Relaxed surfaces of Cs2Ir2Pt2As2SiGe (C2)

Miller indices refer to the conventional cell with roughly a = 5.7 Å, b = 14.8 Å, c = 5.7 Å, beta = 90.2°. A slab's termination, or an adsorbate's site, needn't be the most stable one. Unless it was free, the lattice is the bulk crystal's, which may come from another functional.

A (010) slab with C added as an adsorbate (2 As, 1 C, 2 Cs, 1 Ge, 2 Ir, 2 Pt and 1 Si atoms), relaxed in r2SCAN with the first 7 atoms held:
11
Lattice="5.6846 0 0 0.0106 5.685 0 0 0 23.9359" pbc="T T F"
Cs 2.842 0 7.172
Ge 2.848 2.842 9.25
Si 0 0 9.411
Ir 1.418 1.416 10.719
Pt 4.269 1.419 10.696
Pt 1.426 4.266 10.696
Ir 4.277 4.269 10.719
C 0.124 2.784 11.486
As 2.855 0.012 12.145
As 4.747 3.095 13.041
Cs 0.326 0.301 14.353

A (010) slab with C added as an adsorbate (2 As, 1 C, 2 Cs, 1 Ge, 2 Ir, 2 Pt and 1 Si atoms), relaxed in r2SCAN with the first 7 atoms held:
11
Lattice="5.6846 0 0 0.0106 5.685 0 0 0 23.9359" pbc="T T F"
Cs 0 0 7.224
As 2.842 0 9.301
As 0.005 2.842 9.3
Ir 1.418 1.416 10.717
Pt 4.269 1.419 10.74
Pt 1.426 4.266 10.74
Ir 4.277 4.269 10.717
C 2.606 2.737 11.62
Si 5.667 5.677 12.078
Ge 4.105 2.905 12.901
Cs 2.656 0.089 14.241

A (010) slab (2 As, 2 Cs, 1 Ge, 2 Ir, 2 Pt and 1 Si atoms), relaxed in r2SCAN with the first 7 atoms held:
10
Lattice="5.6846 0 0 0.0106 5.685 0 0 0 23.9359" pbc="T T F"
Cs 2.842 0 7.172
Ge 2.848 2.842 9.25
Si 0 0 9.411
Ir 1.418 1.416 10.719
Pt 4.269 1.419 10.696
Pt 1.426 4.266 10.696
Ir 4.277 4.269 10.719
As 2.842 0 12.135
As 0.007 2.842 12.138
Cs 5.693 5.683 14.232

A (010) slab with CH3 added as an adsorbate (2 As, 1 C, 2 Cs, 1 Ge, 3 H, 2 Ir, 2 Pt and 1 Si atoms), relaxed in r2SCAN with the first 7 atoms held:
14
Lattice="5.6846 0 0 0.0106 5.685 0 0 0 23.9359" pbc="T T F"
Cs 0 0 7.224
As 2.842 0 9.301
As 0.005 2.842 9.3
Ir 1.418 1.416 10.717
Pt 4.269 1.419 10.74
Pt 1.426 4.266 10.74
Ir 4.277 4.269 10.717
Si 0.01 5.658 12.01
Ge 2.856 2.892 12.178
H 0.886 4.265 13.909
H 4.85 4.267 13.922
C 0.025 4.941 13.851
Cs 2.855 0.43 14.373
H 0.033 5.621 14.714
